Relaxed surfaces of ZrTi15O32 (I-4m2)

Miller indices refer to the conventional cell with roughly a = 7.6 Å, c = 19.3 Å. A slab's termination, or an adsorbate's site, needn't be the most stable one. Unless it was free, the lattice is the bulk crystal's, which may come from another functional.

A (101) slab (64 O, 30 Ti and 2 Zr atoms), relaxed in r2SCAN with the first 48 atoms held:
96
Lattice="7.5829 0 0 -3.7915 10.3863 0 0 0 27.9991" pbc="T T F"
O 1.89 0.584 9.813
O 5.693 0.584 9.813
O 3.791 5.646 9.775
O 0 5.783 9.829
Ti 1.88 2.431 10.534
Ti 5.703 2.431 10.534
Zr 3.791 7.618 10.549
Ti 0 7.643 10.558
O 0 2.814 10.693
O 3.791 2.784 10.69
O -1.825 8.09 10.734
O 1.825 8.09 10.734
O 1.883 4.273 11.267
O 5.7 4.273 11.267
O 0 9.567 11.313
O 3.791 9.59 11.322
Ti 3.791 4.593 11.419
Ti 0 4.683 11.432
Ti -1.877 9.944 11.461
Ti 1.877 9.944 11.461
O 1.897 1.374 12.173
O 5.686 1.374 12.173
O 3.791 6.428 12.194
O 0 6.534 12.161
O 3.791 4.286 13.314
O 0 4.378 13.351
O -1.902 9.577 13.367
O 1.902 9.577 13.367
Ti 1.88 1.035 14.093
Ti 5.703 1.035 14.093
Ti 0 6.234 14.078
Ti 3.791 6.21 14.069
O 0 1.425 14.236
O 3.791 1.401 14.218
O -1.895 6.626 14.232
O 1.895 6.626 14.232
O 1.883 2.884 14.808
O 5.7 2.884 14.808
O 0 8.09 14.806
O 3.791 8.07 14.798
Ti 3.791 3.223 14.914
Ti 0 3.298 14.965
Ti -1.897 8.478 14.958
Ti 1.897 8.478 14.958
O 3.791 5.096 15.592
O 0 5.151 15.689
O -1.903 10.349 15.692
O 1.903 10.349 15.692
O 3.793 7.236 6.245
O 1.887 2.056 6.33
O 5.696 2.055 6.33
O 0.001 7.257 6.336
O 3.791 4.216 6.919
O -1.895 9.424 6.921
O 1.894 9.425 6.92
O 0 4.227 6.955
Ti 3.793 8.862 7.022
Ti 1.891 3.683 7.115
Ti 5.695 3.685 7.117
Ti 0.001 8.889 7.125
O 0.002 0.463 7.712
O 3.793 0.47 7.722
O -1.893 5.672 7.69
O 1.895 5.674 7.69
Ti 3.788 6.035 7.722
Ti 1.879 0.861 7.78
Ti 5.687 0.861 7.777
Ti -0.003 6.068 7.779
O 3.79 7.943 8.544
O 1.894 2.795 8.654
O 5.685 2.796 8.655
O -0.001 7.986 8.662
O 3.793 2.852 16.823
O 0 2.955 16.85
O -1.899 8.139 16.857
O 1.898 8.14 16.857
O -0.001 0.054 17.749
Zr 3.791 4.836 17.726
Ti -1.911 10.059 17.706
Ti 1.901 10.059 17.705
O 3.792 0.016 17.767
Ti 0 4.869 17.75
O -1.827 5.329 17.811
O 1.825 5.328 17.81
Ti -0.003 2.027 18.374
Ti 3.789 1.951 18.38
Ti -1.879 7.293 18.434
Ti 1.876 7.293 18.434
O 1.88 1.476 18.537
O 5.702 1.477 18.537
O 0 6.751 18.638
O 3.792 6.778 18.634
O -0.002 3.653 19.178
O -1.895 8.92 19.194
O 1.89 8.919 19.194
O 3.79 3.5 19.256

A (101) slab (64 O, 30 Ti and 2 Zr atoms), relaxed in r2SCAN with the first 28 atoms held:
96
Lattice="7.5829 0 0 -3.7915 10.3863 0 0 0 27.9991" pbc="T T F"
O 3.793 7.236 6.244
O 1.887 2.056 6.329
O 5.696 2.055 6.33
O 0.001 7.257 6.335
O 3.791 4.216 6.918
O -1.895 9.424 6.92
O 1.894 9.425 6.919
O 0 4.227 6.954
Ti 3.793 8.862 7.021
Ti 1.891 3.683 7.115
Ti 5.695 3.685 7.116
Ti 0.001 8.889 7.124
O 0.002 0.463 7.711
O 3.793 0.47 7.722
O -1.893 5.672 7.689
O 1.895 5.674 7.689
Ti 3.788 6.035 7.721
Ti 1.879 0.861 7.779
Ti 5.687 0.861 7.777
Ti -0.003 6.068 7.778
O 3.79 7.943 8.543
O 1.894 2.795 8.654
O 5.685 2.796 8.654
O -0.001 7.986 8.662
O 1.89 0.584 9.812
O 5.693 0.584 9.812
O 3.791 5.646 9.774
O 0 5.783 9.828
Ti 1.886 2.368 10.622
Ti 5.702 2.368 10.622
Zr 3.79 7.57 10.599
O 3.79 2.75 10.703
O -0.002 2.78 10.698
Ti -0.001 7.577 10.653
O -1.83 8.053 10.728
O 1.824 8.053 10.728
O 1.885 4.248 11.269
O 5.698 4.248 11.269
Ti 3.787 4.598 11.348
O -0.002 9.533 11.318
O 3.791 9.563 11.306
Ti -0.004 4.673 11.361
Ti -1.884 9.93 11.393
Ti 1.869 9.931 11.393
O 1.894 1.324 12.191
O 5.681 1.324 12.191
O 3.786 6.375 12.226
O -0.005 6.486 12.185
O 3.793 4.215 13.309
O 0.001 4.295 13.322
O -1.906 9.49 13.34
O 1.907 9.49 13.34
Ti 3.793 6.08 14.142
Ti 1.889 0.898 14.182
Ti 5.696 0.898 14.182
O 3.788 1.28 14.237
Ti 0.001 6.097 14.175
O -0.003 1.297 14.25
O -1.9 6.491 14.257
O 1.894 6.491 14.257
O 1.886 2.784 14.778
O 5.694 2.784 14.778
Ti -0.005 3.218 14.846
Ti 3.787 3.171 14.823
O -0.002 7.989 14.766
O 3.79 7.971 14.766
Ti -1.904 8.401 14.861
Ti 1.892 8.401 14.861
O 3.786 4.943 15.67
O -0.005 4.989 15.707
O -1.898 10.179 15.709
O 1.889 10.179 15.709
O 3.791 2.658 16.79
O -0.001 2.775 16.798
O -1.894 7.953 16.812
O 1.892 7.953 16.813
O 3.788 10.198 17.742
Ti -0.003 4.618 17.792
Zr 3.788 4.584 17.786
O -1.83 5.083 17.836
O 1.822 5.083 17.835
Ti -1.907 9.811 17.754
Ti 1.905 9.812 17.753
O -0.004 10.153 17.78
Ti 3.788 1.714 18.307
Ti -0.003 1.794 18.281
Ti -1.881 7.055 18.351
Ti 1.873 7.056 18.352
O 1.874 1.253 18.484
O 5.704 1.254 18.484
O -0.002 6.536 18.578
O 3.789 6.564 18.576
O -0.006 3.392 19.167
O -1.905 8.661 19.19
O 1.894 8.662 19.19
O 3.786 3.222 19.263

A (101) slab with H2O added as an adsorbate (2 H, 65 O, 30 Ti and 2 Zr atoms), relaxed in r2SCAN with the first 28 atoms held:
99
Lattice="7.5829 0 0 -3.7915 10.3863 0 0 0 27.9991" pbc="T T F"
O 3.793 7.236 6.244
O 1.887 2.056 6.329
O 5.696 2.055 6.33
O 0.001 7.257 6.335
O 3.791 4.216 6.918
O -1.895 9.424 6.92
O 1.894 9.425 6.919
O 0 4.227 6.954
Ti 3.793 8.862 7.021
Ti 1.891 3.683 7.115
Ti 5.695 3.685 7.116
Ti 0.001 8.889 7.124
O 0.002 0.463 7.711
O 3.793 0.47 7.722
O -1.893 5.672 7.689
O 1.895 5.674 7.689
Ti 3.788 6.035 7.721
Ti 1.879 0.861 7.779
Ti 5.687 0.861 7.777
Ti -0.003 6.068 7.778
O 3.79 7.943 8.543
O 1.894 2.795 8.654
O 5.685 2.796 8.654
O -0.001 7.986 8.662
O 1.89 0.584 9.812
O 5.693 0.584 9.812
O 3.791 5.646 9.774
O 0 5.783 9.828
Ti 1.885 2.373 10.617
Ti 5.705 2.373 10.617
Ti -0.002 7.562 10.648
Zr 3.789 7.568 10.598
O -0.002 2.784 10.697
O 3.79 2.753 10.705
O -1.828 8.047 10.731
O 1.822 8.047 10.731
O 1.884 4.248 11.28
O 5.699 4.249 11.28
O -0.002 9.535 11.312
O 3.791 9.562 11.288
Ti 3.788 4.601 11.356
Ti -0.004 4.672 11.391
Ti -1.883 9.923 11.385
Ti 1.865 9.923 11.385
O 1.885 1.329 12.188
O 5.689 1.33 12.189
O 3.785 6.377 12.227
O -0.005 6.479 12.188
O 3.794 4.222 13.322
O -1.918 9.498 13.321
O 1.919 9.498 13.321
O 0.001 4.29 13.359
Ti 3.792 6.088 14.147
Ti 1.888 0.925 14.154
Ti 5.699 0.925 14.153
O 3.789 1.314 14.211
Ti 0.001 6.076 14.184
O -0.003 1.31 14.272
O -1.899 6.491 14.256
O 1.892 6.491 14.257
O -0.002 7.998 14.732
O 1.884 2.79 14.812
O 5.697 2.79 14.813
Ti 3.787 3.184 14.842
O 3.79 7.979 14.757
Ti -1.896 8.403 14.835
Ti 1.883 8.402 14.835
Ti -0.005 3.217 14.944
O -0.005 5.011 15.741
O 3.786 4.968 15.685
O -1.865 10.187 15.673
O 1.856 10.188 15.672
O 3.792 2.698 16.8
O -1.874 7.976 16.796
O 1.872 7.976 16.796
O 0.001 2.812 16.89
O 3.788 10.268 17.606
Ti -1.915 9.87 17.669
Ti 1.915 9.871 17.667
O -0.004 10.19 17.742
Ti -0.003 4.626 17.828
Zr 3.789 4.631 17.802
O -1.822 5.131 17.888
O 1.816 5.131 17.887
Ti 3.789 1.746 18.308
Ti -1.874 7.119 18.355
Ti 1.867 7.12 18.356
O 1.89 1.273 18.485
O 5.69 1.274 18.485
Ti -0.003 1.802 18.456
O -0.002 6.624 18.608
O 3.789 6.616 18.573
O -0.005 3.445 19.242
O -1.973 8.754 19.166
O 1.965 8.755 19.166
O 3.785 3.254 19.271
O -0.001 0.574 20.342
H -3.03 10.36 20.33
H 3.028 10.36 20.329

A (101) slab with H2O added as an adsorbate (2 H, 65 O, 30 Ti and 2 Zr atoms), relaxed in r2SCAN with the first 28 atoms held:
99
Lattice="7.5829 0 0 -3.7915 10.3863 0 0 0 27.9991" pbc="T T F"
O 3.793 7.236 6.244
O 1.887 2.056 6.329
O 5.696 2.055 6.33
O 0.001 7.257 6.335
O 3.791 4.216 6.918
O -1.895 9.424 6.92
O 1.894 9.425 6.919
O 0 4.227 6.954
Ti 3.793 8.862 7.021
Ti 1.891 3.683 7.115
Ti 5.695 3.685 7.116
Ti 0.001 8.889 7.124
O 0.002 0.463 7.711
O 3.793 0.47 7.722
O -1.893 5.672 7.689
O 1.895 5.674 7.689
Ti 3.788 6.035 7.721
Ti 1.879 0.861 7.779
Ti 5.687 0.861 7.777
Ti -0.003 6.068 7.778
O 3.79 7.943 8.543
O 1.894 2.795 8.654
O 5.685 2.796 8.654
O -0.001 7.986 8.662
O 1.89 0.584 9.812
O 5.693 0.584 9.812
O 3.791 5.646 9.774
O 0 5.783 9.828
Ti 1.887 2.357 10.617
Ti 5.702 2.368 10.62
Ti -0.003 7.583 10.648
Zr 3.791 7.575 10.595
O 3.788 2.746 10.701
O 0 2.777 10.697
O -1.83 8.059 10.726
O 1.824 8.057 10.73
O 1.885 4.247 11.264
O 5.698 4.246 11.254
Ti 3.785 4.592 11.34
O -0.002 9.535 11.329
O 3.791 9.564 11.321
Ti -0.003 4.664 11.353
Ti -1.884 9.929 11.42
Ti 1.868 9.936 11.4
O 1.893 1.321 12.194
O 5.68 1.328 12.192
O 3.795 6.382 12.221
O -0.012 6.494 12.183
O 3.805 4.221 13.29
O -0.01 4.304 13.304
O -1.903 9.487 13.374
O 1.905 9.497 13.353
Ti -0.001 6.126 14.148
Ti 3.798 6.106 14.124
Ti 1.89 0.882 14.19
Ti 5.695 0.908 14.191
O -0.002 1.3 14.25
O 3.787 1.283 14.237
O 1.893 6.528 14.232
O -1.9 6.507 14.276
O 1.887 2.795 14.748
O 5.693 2.793 14.777
Ti 0.003 3.22 14.82
Ti 3.778 3.177 14.798
O -0.006 7.995 14.809
O 3.793 7.979 14.796
Ti 1.891 8.413 14.877
Ti -1.906 8.404 14.952
O 3.756 4.956 15.633
O 0.028 4.998 15.672
O -1.901 10.203 15.742
O 1.886 10.205 15.725
O 3.767 2.687 16.78
O 0.024 2.799 16.782
O 1.909 7.991 16.825
O -1.912 7.992 16.901
Zr 3.798 4.642 17.726
Ti -0.011 4.687 17.704
O -1.826 5.169 17.687
O 1.826 5.125 17.792
Ti -1.916 9.827 17.79
Ti 1.9 9.859 17.769
O -0.015 10.206 17.816
O 3.786 10.254 17.781
Ti 3.77 1.773 18.31
Ti -0.007 1.861 18.286
Ti 1.882 7.09 18.358
O 1.865 1.321 18.516
O 5.696 1.308 18.483
Ti -1.874 7.07 18.516
O 0.014 6.562 18.571
O 3.767 6.579 18.626
O -0.087 3.494 19.142
O 3.829 3.308 19.248
O 1.891 8.701 19.2
O -1.907 8.717 19.26
H -1.285 5.111 20.416
O -1.838 5.908 20.461
H 4.88 5.608 20.757

A (101) slab with H2O added as an adsorbate (2 H, 65 O, 30 Ti and 2 Zr atoms), relaxed in r2SCAN with the first 28 atoms held:
99
Lattice="7.5829 0 0 -3.7915 10.3863 0 0 0 27.9991" pbc="T T F"
O 3.79 3.5 6.244
O -0.002 3.653 6.322
O -1.895 8.92 6.306
O 1.89 8.919 6.306
O 0 6.751 6.862
O 3.792 6.778 6.866
O 1.88 1.476 6.963
O 5.702 1.477 6.963
Ti -0.003 2.027 7.126
Ti 3.789 1.951 7.12
Ti -1.879 7.293 7.066
Ti 1.876 7.293 7.066
O 3.792 0.016 7.733
Ti 0 4.869 7.75
O -1.827 5.329 7.689
O 1.825 5.328 7.689
O -0.001 0.054 7.751
Zr 3.791 4.836 7.774
Ti -1.911 10.059 7.794
Ti 1.901 10.059 7.795
O 0 2.955 8.65
O -1.899 8.139 8.643
O 1.898 8.14 8.643
O 3.793 2.852 8.677
O 0 5.151 9.811
O -1.903 10.349 9.808
O 1.903 10.349 9.808
O 3.791 5.096 9.907
Ti -0.001 3.367 10.623
Ti -1.899 8.536 10.611
Ti 1.893 8.536 10.611
O 1.887 2.931 10.711
O 5.701 2.931 10.711
Ti 3.791 3.315 10.69
O 0.002 8.127 10.704
O 3.793 8.105 10.718
Ti 1.891 1.055 11.328
Ti 5.704 1.054 11.329
O 3.793 1.429 11.268
O 0.001 1.454 11.256
O -1.894 6.652 11.279
O 1.895 6.652 11.278
Ti 0.005 6.24 11.365
Ti 3.797 6.227 11.405
O 3.797 4.338 12.224
O 0.005 4.441 12.18
O -1.895 9.619 12.158
O 1.903 9.619 12.158
O 1.902 1.451 13.29
O 5.679 1.451 13.291
O 3.789 6.499 13.31
O -0.001 6.629 13.357
Ti -1.877 10.049 14.095
Ti 1.868 10.05 14.097
Ti 3.793 4.739 14.213
Ti 0 4.842 14.164
O 0.002 9.679 14.211
O 3.795 9.685 14.189
O 1.885 4.408 14.257
O 5.706 4.408 14.258
O 0.002 2.911 14.747
Ti 1.881 2.507 14.827
Ti 5.715 2.505 14.829
O 3.793 2.88 14.776
O -1.823 8.192 14.8
O 1.825 8.192 14.796
Ti 0.002 7.712 14.925
Zr 3.793 7.699 14.912
O 1.874 0.745 15.678
O 5.718 0.744 15.678
O 0.005 5.929 15.737
O 3.796 5.78 15.793
O 1.877 2.957 16.784
O 5.706 2.957 16.784
O 0.003 8.136 16.892
O 3.784 8.091 16.936
O 3.796 0.642 17.663
Ti 1.896 1.052 17.675
Ti 5.681 1.057 17.684
O 0.002 0.661 17.755
Ti 0.002 6.305 17.805
O -1.887 5.867 17.872
O 1.894 5.865 17.874
Ti 3.793 6.243 17.881
Ti 1.887 3.857 18.304
Ti 5.703 3.861 18.302
Ti 3.793 9.081 18.409
O 0.002 4.373 18.515
O 3.793 4.387 18.546
Ti 0.003 9.108 18.464
O -1.912 9.624 18.532
O 1.914 9.628 18.549
O 1.954 2.219 19.139
O 5.644 2.226 19.14
O 0.005 7.458 19.238
O 3.798 7.47 19.276
H 3.053 0.57 20.34
H 4.571 0.462 20.432
O -0.021 10.306 20.395

A (101) slab with H2O added as an adsorbate (2 H, 65 O, 30 Ti and 2 Zr atoms), relaxed in r2SCAN with the first 28 atoms held:
99
Lattice="7.5829 0 0 -3.7915 10.3863 0 0 0 27.9991" pbc="T T F"
O 3.79 3.5 6.244
O -0.002 3.653 6.322
O -1.895 8.92 6.306
O 1.89 8.919 6.306
O 0 6.751 6.862
O 3.792 6.778 6.866
O 1.88 1.476 6.963
O 5.702 1.477 6.963
Ti -0.003 2.027 7.126
Ti 3.789 1.951 7.12
Ti -1.879 7.293 7.066
Ti 1.876 7.293 7.066
O 3.792 0.016 7.733
Ti 0 4.869 7.75
O -1.827 5.329 7.689
O 1.825 5.328 7.689
O -0.001 0.054 7.751
Zr 3.791 4.836 7.774
Ti -1.911 10.059 7.794
Ti 1.901 10.059 7.795
O 0 2.955 8.65
O -1.899 8.139 8.643
O 1.898 8.14 8.643
O 3.793 2.852 8.677
O 0 5.151 9.811
O -1.903 10.349 9.808
O 1.903 10.349 9.808
O 3.791 5.096 9.907
Ti -0.003 3.352 10.621
Ti -1.899 8.545 10.615
Ti 1.895 8.554 10.612
O 1.888 2.922 10.711
O 5.7 2.922 10.708
Ti 3.792 3.304 10.684
O 0.004 8.138 10.707
O 3.792 8.115 10.719
Ti 1.891 1.043 11.343
O 3.793 1.425 11.287
O 0 1.452 11.272
Ti 0.007 6.25 11.335
O -1.895 6.657 11.252
O 1.896 6.656 11.262
Ti 5.702 1.047 11.36
Ti 3.796 6.241 11.386
O 3.803 4.326 12.222
O -0.003 4.427 12.175
O -1.902 9.625 12.162
O 1.912 9.634 12.164
O 1.897 1.456 13.318
O 5.685 1.468 13.34
O 3.8 6.492 13.282
O -0.013 6.613 13.302
Ti -0.005 4.797 14.13
Ti -1.874 10.071 14.134
Ti 1.879 10.094 14.13
O 1.885 4.378 14.234
Ti 3.792 4.719 14.171
O 0.005 9.691 14.203
O 3.796 9.721 14.219
O 5.702 4.397 14.277
O -1.824 8.186 14.747
O 1.831 8.183 14.708
O -0.002 2.916 14.81
O 3.795 2.883 14.816
Ti 0.011 7.715 14.807
Ti 1.884 2.5 14.868
Ti 5.703 2.508 14.944
Zr 3.791 7.708 14.869
O 1.899 0.731 15.723
O 5.694 0.731 15.74
O 0.032 5.942 15.671
O 3.766 5.797 15.751
O 1.899 2.944 16.807
O 0.031 8.151 16.78
O 5.685 2.944 16.887
O 3.756 8.113 16.897
O -1.891 5.853 17.696
Ti -0.013 6.259 17.683
O -0.001 0.649 17.833
O 3.799 0.659 17.82
Ti 1.89 1.064 17.774
Ti 5.692 1.093 17.792
O 1.897 5.874 17.792
Ti 3.796 6.221 17.764
Ti 1.893 3.885 18.301
Ti 0.011 9.062 18.299
Ti 3.789 9.047 18.406
Ti 5.703 3.897 18.462
O 0.015 4.42 18.492
O 3.778 4.415 18.547
O -1.894 9.593 18.527
O 1.897 9.576 18.563
O -0.058 7.427 19.139
O 5.702 2.247 19.229
O 1.889 2.274 19.168
O 3.858 7.41 19.232
O 5.71 5.071 20.409
H 4.922 5.632 20.436
H -1.138 5.703 20.405

A (101) slab with H2O added as an adsorbate (2 H, 65 O, 30 Ti and 2 Zr atoms), relaxed in r2SCAN with the first 28 atoms held:
99
Lattice="7.5829 0 0 -3.7915 10.3863 0 0 0 27.9991" pbc="T T F"
O 3.79 3.5 6.244
O -0.002 3.653 6.322
O -1.895 8.92 6.306
O 1.89 8.919 6.306
O 0 6.751 6.862
O 3.792 6.778 6.866
O 1.88 1.476 6.963
O 5.702 1.477 6.963
Ti -0.003 2.027 7.126
Ti 3.789 1.951 7.12
Ti -1.879 7.293 7.066
Ti 1.876 7.293 7.066
O 3.792 0.016 7.733
Ti 0 4.869 7.75
O -1.827 5.329 7.689
O 1.825 5.328 7.689
O -0.001 0.054 7.751
Zr 3.791 4.836 7.774
Ti -1.911 10.059 7.794
Ti 1.901 10.059 7.795
O 0 2.955 8.65
O -1.899 8.139 8.643
O 1.898 8.14 8.643
O 3.793 2.852 8.677
O 0 5.151 9.811
O -1.903 10.349 9.808
O 1.903 10.349 9.808
O 3.791 5.096 9.907
Ti -0.003 3.357 10.625
Ti -1.909 8.521 10.597
Ti 1.897 8.533 10.611
O 1.892 2.926 10.708
O 5.698 2.93 10.712
Ti 3.795 3.33 10.683
O 0 8.123 10.704
O 3.793 8.105 10.714
Ti 1.898 1.062 11.323
Ti 5.701 1.051 11.332
O 3.794 1.428 11.28
O 0.002 1.455 11.25
Ti 0.007 6.236 11.349
O -1.899 6.651 11.28
O 1.897 6.652 11.282
Ti 3.794 6.224 11.446
O 0.011 4.424 12.175
O 3.794 4.355 12.22
O -1.913 9.611 12.155
O 1.915 9.615 12.156
O 1.884 1.435 13.299
O 5.701 1.436 13.295
O 3.789 6.52 13.349
O -0.005 6.602 13.328
Ti -1.905 10.006 14.051
Ti 1.867 10.031 14.099
O 5.708 4.383 14.239
Ti -0.005 4.798 14.163
Ti 3.805 4.773 14.216
O -0.005 9.643 14.173
O 3.793 9.684 14.237
O 1.89 4.384 14.256
O 3.796 2.864 14.748
Ti 1.911 2.511 14.821
Ti 5.701 2.486 14.836
O 0.006 2.901 14.793
Ti -0.001 7.695 14.838
O -1.836 8.173 14.785
O 1.828 8.169 14.765
Zr 3.785 7.704 15.058
O 1.916 0.712 15.688
O 5.667 0.725 15.684
O -0.008 5.907 15.709
O 3.811 5.743 15.796
O 1.96 2.925 16.807
O 5.648 2.947 16.784
O 0.015 8.109 16.797
O 3.747 8.043 17.062
Ti 1.832 0.932 17.575
O 0.004 0.627 17.693
Ti 5.671 1.036 17.699
O 3.79 0.677 17.76
O 1.896 5.828 17.835
Ti -0.03 6.269 17.772
O -1.9 5.862 17.873
Ti 3.811 6.339 17.93
Ti 1.928 3.945 18.242
Ti 5.681 3.847 18.301
Ti 0.024 9.078 18.287
O 0.004 4.381 18.479
O -1.868 9.591 18.455
O 1.87 9.611 18.506
O 3.78 4.341 18.588
Ti 3.796 9.151 18.814
O 5.757 2.227 19.142
O 1.731 2.215 19.198
O 0.005 7.468 19.162
O 3.816 7.394 19.4
H 1.022 1.959 19.802
O 3.769 10.056 20.4
H 6.828 0.19 20.738

A (101) slab with H2O added as an adsorbate (2 H, 65 O, 30 Ti and 2 Zr atoms), relaxed in r2SCAN with the first 28 atoms held:
99
Lattice="7.5829 0 0 -3.7915 10.3863 0 0 0 27.9991" pbc="T T F"
O 3.79 3.5 6.244
O -0.002 3.653 6.322
O -1.895 8.92 6.306
O 1.89 8.919 6.306
O 0 6.751 6.862
O 3.792 6.778 6.866
O 1.88 1.476 6.963
O 5.702 1.477 6.963
Ti -0.003 2.027 7.126
Ti 3.789 1.951 7.12
Ti -1.879 7.293 7.066
Ti 1.876 7.293 7.066
O 3.792 0.016 7.733
Ti 0 4.869 7.75
O -1.827 5.329 7.689
O 1.825 5.328 7.689
O -0.001 0.054 7.751
Zr 3.791 4.836 7.774
Ti -1.911 10.059 7.794
Ti 1.901 10.059 7.795
O 0 2.955 8.65
O -1.899 8.139 8.643
O 1.898 8.14 8.643
O 3.793 2.852 8.677
O 0 5.151 9.811
O -1.903 10.349 9.808
O 1.903 10.349 9.808
O 3.791 5.096 9.907
Ti -0.001 3.359 10.626
Ti -1.904 8.531 10.61
Ti 1.898 8.531 10.61
O 1.891 2.931 10.711
O 5.697 2.932 10.711
Ti 3.791 3.325 10.688
O 0.002 8.124 10.705
O 3.793 8.103 10.715
O 0.001 1.456 11.246
Ti 1.894 1.054 11.326
Ti 5.701 1.055 11.326
O 3.792 1.43 11.275
Ti 0.005 6.237 11.349
O -1.897 6.651 11.282
O 1.898 6.651 11.281
Ti 3.797 6.223 11.43
O 0.004 4.43 12.178
O 3.796 4.355 12.226
O -1.91 9.617 12.154
O 1.917 9.617 12.154
O 1.885 1.446 13.287
O 5.696 1.446 13.287
O 3.789 6.518 13.342
O -0.001 6.613 13.334
Ti -1.885 10.039 14.09
Ti 1.875 10.039 14.089
Ti 0 4.812 14.167
Ti 3.791 4.764 14.219
O 0.001 9.65 14.167
O 3.794 9.691 14.224
O 1.887 4.402 14.256
O 5.702 4.403 14.255
O 3.793 2.877 14.745
Ti 1.895 2.5 14.824
Ti 5.699 2.5 14.825
O 0.002 2.907 14.773
Ti 0.001 7.703 14.846
O -1.83 8.185 14.789
O 1.831 8.185 14.788
Zr 3.793 7.705 14.998
O 1.925 0.737 15.672
O 5.667 0.737 15.671
O 0.003 5.921 15.719
O 3.795 5.772 15.814
O 1.93 2.949 16.781
O 5.652 2.948 16.781
O 0.001 8.128 16.81
O 3.791 8.088 17.025
O 0.004 0.622 17.651
O 3.795 0.66 17.739
Ti 1.878 1.041 17.671
Ti 5.701 1.04 17.67
Ti -0.001 6.266 17.785
O -1.898 5.859 17.882
O 1.901 5.859 17.882
Ti 3.791 6.266 17.919
Ti 1.897 3.847 18.3
Ti 5.688 3.846 18.3
Ti 0.003 9.085 18.3
O 0 4.381 18.474
O -1.881 9.62 18.54
O 1.885 9.62 18.538
O 3.791 4.361 18.576
Ti 3.795 9.098 18.58
O 1.818 2.211 19.136
O 5.77 2.21 19.135
O 0.003 7.475 19.174
O 3.795 7.447 19.351
H 0.762 0.624 20.349
H 6.823 0.628 20.346
O -0.001 0.025 20.395

A (101) slab with H2O added as an adsorbate (2 H, 65 O, 30 Ti and 2 Zr atoms), relaxed in r2SCAN with the first 28 atoms held:
99
Lattice="7.5829 0 0 -3.7915 10.3863 0 0 0 27.9991" pbc="T T F"
O 3.793 7.236 6.244
O 1.887 2.056 6.329
O 5.696 2.055 6.33
O 0.001 7.257 6.335
O 3.791 4.216 6.918
O -1.895 9.424 6.92
O 1.894 9.425 6.919
O 0 4.227 6.954
Ti 3.793 8.862 7.021
Ti 1.891 3.683 7.115
Ti 5.695 3.685 7.116
Ti 0.001 8.889 7.124
O 0.002 0.463 7.711
O 3.793 0.47 7.722
O -1.893 5.672 7.689
O 1.895 5.674 7.689
Ti 3.788 6.035 7.721
Ti 1.879 0.861 7.779
Ti 5.687 0.861 7.777
Ti -0.003 6.068 7.778
O 3.79 7.943 8.543
O 1.894 2.795 8.654
O 5.685 2.796 8.654
O -0.001 7.986 8.662
O 1.89 0.584 9.812
O 5.693 0.584 9.812
O 3.791 5.646 9.774
O 0 5.783 9.828
Ti 1.889 2.376 10.616
Ti 5.701 2.376 10.616
Zr 3.789 7.559 10.596
O -0.002 2.786 10.699
O 3.79 2.756 10.704
Ti -0.002 7.575 10.651
O -1.832 8.048 10.729
O 1.826 8.048 10.729
O 1.886 4.249 11.283
O 5.697 4.25 11.283
O -0.002 9.531 11.299
O 3.79 9.562 11.297
Ti 3.787 4.599 11.38
Ti -0.004 4.678 11.371
Ti -1.886 9.922 11.383
Ti 1.868 9.923 11.383
O 1.901 1.332 12.186
O 5.673 1.332 12.186
O 3.786 6.37 12.229
O -0.005 6.489 12.185
O 0.002 4.304 13.338
O -1.896 9.501 13.318
O 1.897 9.502 13.318
O 3.793 4.216 13.357
Ti 1.893 0.932 14.148
Ti 5.694 0.932 14.148
Ti 3.793 6.055 14.148
O -0.003 1.34 14.218
Ti 0.001 6.108 14.186
O 3.789 1.301 14.255
O -1.904 6.493 14.257
O 1.897 6.494 14.257
O 3.789 7.984 14.728
O 1.889 2.792 14.817
O 5.692 2.793 14.816
O -0.002 8 14.756
Ti -1.915 8.406 14.83
Ti 1.901 8.406 14.83
Ti -0.005 3.231 14.867
Ti 3.786 3.171 14.933
O -0.004 5.02 15.724
O 3.785 4.969 15.712
O -1.935 10.195 15.666
O 1.926 10.195 15.667
O -0.001 2.82 16.814
O -1.92 7.989 16.79
O 1.917 7.989 16.791
O 3.793 2.694 16.89
O -0.003 10.239 17.615
Ti -1.889 9.891 17.658
Ti 1.894 9.891 17.66
O 3.788 10.259 17.696
Zr 3.789 4.617 17.827
Ti -0.003 4.675 17.81
O -1.833 5.148 17.878
O 1.826 5.146 17.88
Ti -0.003 1.836 18.294
Ti -1.886 7.133 18.347
Ti 1.877 7.133 18.347
O 1.865 1.286 18.503
O 5.716 1.284 18.508
Ti 3.789 1.739 18.505
O -0.002 6.605 18.567
O 3.789 6.648 18.596
O -0.005 3.442 19.179
O -1.828 8.768 19.159
O 1.824 8.767 19.16
O 3.787 3.303 19.35
O 3.788 0.441 20.338
H -0.761 10.22 20.29
H 0.76 10.228 20.296
